Relaxed structures: Zn0.5Mg0.5S0.4375Se0.5625/ZnSe on ZnSe(001)

Each layer is strained to the substrate's lattice, and an alloy is one quasirandom cell.

Bulk Zn0.5Mg0.5S0.4375Se0.5625, strained in its (001) plane (8 Mg, 7 S, 9 Se and 8 Zn atoms), relaxed in r2SCAN+rVV10:
32
Lattice="7.9861 0 0 0 7.9861 0 0 0 11.372" pbc="T T T"
Mg 4.098 4 0.682
Mg 4.033 7.957 0.746
Mg 7.883 4.042 0.827
Zn 7.961 7.961 0.862
S 1.968 7.91 2.105
Se 2.038 4.065 2.181
S 6.033 7.981 2.194
S 5.948 4.008 2.277
Mg 1.974 1.9 3.523
Zn 6.008 1.972 3.493
Zn 5.955 6.025 3.526
Zn 2.036 6.082 3.566
Se 4.063 1.924 4.943
Se 7.971 6.011 4.937
S 4.011 6.095 4.852
Se 7.91 1.98 5.019
Mg 4.002 4.101 6.254
Zn 4.077 7.908 6.332
Zn 7.951 4.024 6.373
Zn 7.901 7.956 6.424
Se 2.025 7.965 7.697
Se 1.967 3.991 7.76
Se 5.999 4.054 7.832
S 5.957 7.904 7.751
Mg 5.939 1.89 9.209
Zn 5.952 6.072 9.211
Mg 2.04 1.965 9.282
Mg 2.053 5.994 9.292
S 4.088 6.006 10.641
S 4.017 1.965 10.704
Se 7.905 6.075 10.686
Se 7.957 1.937 10.77

A superlattice of the two layers (12 Mg, 11 S, 37 Se and 36 Zn atoms), relaxed in r2SCAN:
96
Lattice="7.9861 0 0 0 7.9861 0 0 0 34.0018" pbc="T T T"
Mg 4.067 3.997 0.758
Mg 7.925 4.012 0.78
Mg 4.005 7.961 0.799
Zn 7.968 7.952 0.781
S 1.933 7.91 2.114
Se 2.011 4.04 2.224
S 6.055 7.973 2.164
S 5.989 4.002 2.252
Mg 1.958 1.88 3.55
Zn 6.019 1.966 3.473
Zn 5.966 6.018 3.513
Zn 2.026 6.078 3.575
S 4.018 6.08 4.845
Se 4.071 1.911 4.927
Se 7.899 1.974 5.032
Se 7.966 6.006 4.95
Mg 4.017 4.082 6.249
Zn 4.081 7.9 6.326
Zn 7.957 4.019 6.385
Zn 7.898 7.952 6.434
Se 2.03 7.969 7.694
Se 1.981 3.987 7.762
Se 6.001 4.048 7.838
S 5.955 7.905 7.757
Mg 5.948 1.89 9.213
Zn 5.955 6.071 9.215
Mg 2.047 1.962 9.286
Mg 2.049 6.003 9.283
S 4.082 6.014 10.627
S 4.025 1.962 10.697
Se 7.91 6.068 10.69
Se 7.965 1.919 10.772
Mg 4.11 4.009 12.024
Mg 4.029 7.956 12.11
Mg 7.896 4.026 12.189
Zn 7.959 7.95 12.254
Se 2.056 4.074 13.509
S 1.985 7.906 13.484
S 5.948 4.007 13.625
S 6.009 7.973 13.576
Mg 1.996 1.929 14.853
Zn 5.978 1.982 14.86
Zn 5.927 6.007 14.909
Zn 2.069 6.059 14.934
Se 4.04 1.981 16.333
Se 7.929 1.991 16.324
S 4.004 6.016 16.28
Se 7.983 6.006 16.27
Zn 4.002 4.074 17.632
Zn 7.969 4.017 17.692
Zn 4.017 7.913 17.672
Zn 7.962 7.972 17.719
Se 2.008 4.019 19.071
Se 5.971 4.027 19.097
Se 2.008 7.983 19.085
Se 5.976 7.974 19.128
Zn 2.008 2.012 20.483
Zn 5.97 2.018 20.501
Zn 1.994 6 20.514
Zn 5.986 5.992 20.548
Se 0.001 2.007 21.901
Se 3.985 2.011 21.927
Se 0.005 5.997 21.94
Se 3.982 6.001 21.943
Zn 3.984 0.018 23.349
Zn 7.983 0.021 23.341
Zn 3.985 4.002 23.349
Zn 7.985 3.991 23.34
Se 1.991 0.012 24.765
Se 5.985 0.012 24.761
Se 1.991 4 24.76
Se 5.987 4 24.756
Zn 1.996 2.01 26.178
Zn 5.982 2.009 26.179
Zn 1.996 5.995 26.176
Zn 5.984 5.996 26.176
Se -0.001 2.005 27.586
Se 3.988 2.01 27.597
Se -0.001 5.987 27.589
Se 3.989 5.985 27.601
Zn 0.009 0.005 28.99
Zn 3.983 0.007 29
Zn 0.005 3.993 29.011
Zn 3.991 3.993 29.037
Se 1.992 0.002 30.419
Se 5.995 0.008 30.391
Se 6.004 3.983 30.437
Se 1.985 3.986 30.451
Zn 6.01 1.969 31.846
Zn 1.986 6.002 31.848
Zn 6.005 6.012 31.807
Zn 1.982 1.976 31.864
Se 4.005 1.975 33.245
Se 4.014 5.993 33.215
Se 7.98 1.937 33.309
Se 7.97 6.037 33.261
